Relaxed structures from a DFT study of the gas-phase reaction HfCp2Cl2 + Si(OH)2(OSiH3)2 → Hf(OSi(OH)(OSiH3)2)CpCl2 + CpH; second reactant: a molecular model of a geminal silanol, surface modeled: silica

They can include metastable forms and fragments. Learned potentials proposed many of the starting structures.

The products' complex (10 C, 2 Cl, 18 H, 1 Hf, 4 O and 3 Si atoms, singlet), relaxed in ωB97X-D3(BJ):
38
pbc="F F F"
Hf 1.759 -1.191 -0.369
C 3.384 0.39 -1.383
H 3.717 0.194 -2.402
C 3.991 -0.109 -0.199
H 4.869 -0.754 -0.155
C 3.234 0.352 0.908
H 3.428 0.123 1.955
C 2.152 1.124 0.41
H 1.36 1.586 1
C 2.251 1.153 -1.006
H 1.556 1.659 -1.677
C -1.43 -0.364 2.524
H -1.793 -1.132 3.231
C -0.282 0.417 3.099
H 0.663 -0.037 3.402
C -0.622 1.721 3.18
H 0.001 2.531 3.565
C -1.995 1.892 2.666
H -2.53 2.844 2.625
C -2.474 0.689 2.275
H -3.463 0.487 1.857
Cl 1.619 -2.433 1.645
Cl 2.447 -2.752 -2.004
O -0.093 -0.819 -0.805
H -1.147 -0.918 1.611
Si -1.203 0.281 -1.274
O -1.066 1.681 -0.463
H -1.478 1.708 0.414
O -2.672 -0.375 -1.04
Si -3.204 -1.926 -0.913
H -2.785 -2.503 0.39
H -2.656 -2.755 -2.016
H -4.685 -1.903 -0.986
O -0.945 0.617 -2.842
Si -0.158 -0.195 -4.035
H -0.489 0.452 -5.327
H -0.568 -1.621 -4.056
H 1.308 -0.115 -3.805

The reactants' complex (10 C, 2 Cl, 18 H, 1 Hf, 4 O and 3 Si atoms, singlet), relaxed in ωB97X-D3(BJ):
38
pbc="F F F"
Hf 0.978 2.002 -0.016
C 2.705 2.362 -1.771
H 3.395 3.194 -1.634
C 1.454 2.422 -2.444
H 1.017 3.311 -2.896
C 0.863 1.143 -2.38
H -0.104 0.863 -2.792
C 1.724 0.288 -1.642
H 1.534 -0.758 -1.403
C 2.879 1.042 -1.294
H 3.743 0.669 -0.746
C 0.582 0.527 1.963
H -0.212 -0.215 1.896
C 1.921 0.335 1.563
H 2.327 -0.587 1.151
C 2.622 1.559 1.775
H 3.678 1.742 1.579
C 1.711 2.487 2.338
H 1.933 3.521 2.596
C 0.447 1.864 2.428
H -0.477 2.331 2.768
Cl 0.91 4.405 0.016
Cl -1.428 1.641 -0.272
O -1.319 -1.298 -1.472
H -1.461 -0.364 -1.246
Si -1.108 -2.309 -0.219
O 0.492 -2.44 0.113
H 0.762 -3.238 0.577
O -1.873 -1.755 1.105
Si -3.272 -0.994 1.523
H -3.952 -0.456 0.321
H -4.161 -1.975 2.195
H -2.944 0.1 2.468
O -1.67 -3.779 -0.62
Si -3.102 -4.292 -1.248
H -4.198 -3.401 -0.782
H -3.346 -5.673 -0.769
H -3.049 -4.277 -2.73
